Relaxed crystal structures

CuGaO2 (Pna21), relaxed in r2SCAN:
{"group": "Pna2_1", "cell": {"a": 5.499, "b": 6.617, "c": 5.24}, "sites": [["Cu", "4a", 0.4866, 0.1205, 0.495], ["Ga", "4a", 0.0801, 0.1229, 0.0334], ["O", "4a", 0.0587, 0.1029, 0.3865], ["O", "4a", 0.4002, 0.1546, 0.9284]]}

CuBO2 (R-3m), relaxed in r2SCAN:
{"group": "R-3m", "cell": {"a": 2.51, "c": 16.523}, "sites": [["Cu", "3a", 0, 0, 0], ["B", "3b", 0, 0, 0.5], ["O", "6c", 0, 0, 0.114]]}

HBO2 (R-3m), relaxed in r2SCAN:
{"group": "R-3m", "cell": {"a": 2.479, "c": 12.441}, "sites": [["H", "3a", 0, 0, 0], ["B", "3b", 0, 0, 0.5], ["O", "6c", 0, 0, 0.0968]]}

CuBO2 (I-42d), relaxed in r2SCAN:
{"group": "I-42d", "cell": {"a": 4.326, "c": 6.856}, "sites": [["Cu", "4a", 0, 0, 0], ["B", "4b", 0, 0, 0.5], ["O", "8d", 0.3694, 0.25, 0.125]]}

CuAlO2 (Fd-3m), relaxed in r2SCAN:
{"group": "Fd-3m", "origin": 2, "cell": {"a": 8.341}, "sites": [["Cu", "16c", 0, 0, 0], ["Al", "16d", 0.5, 0.5, 0.5], ["O", "32e", 0.268, 0.268, 0.268]]}
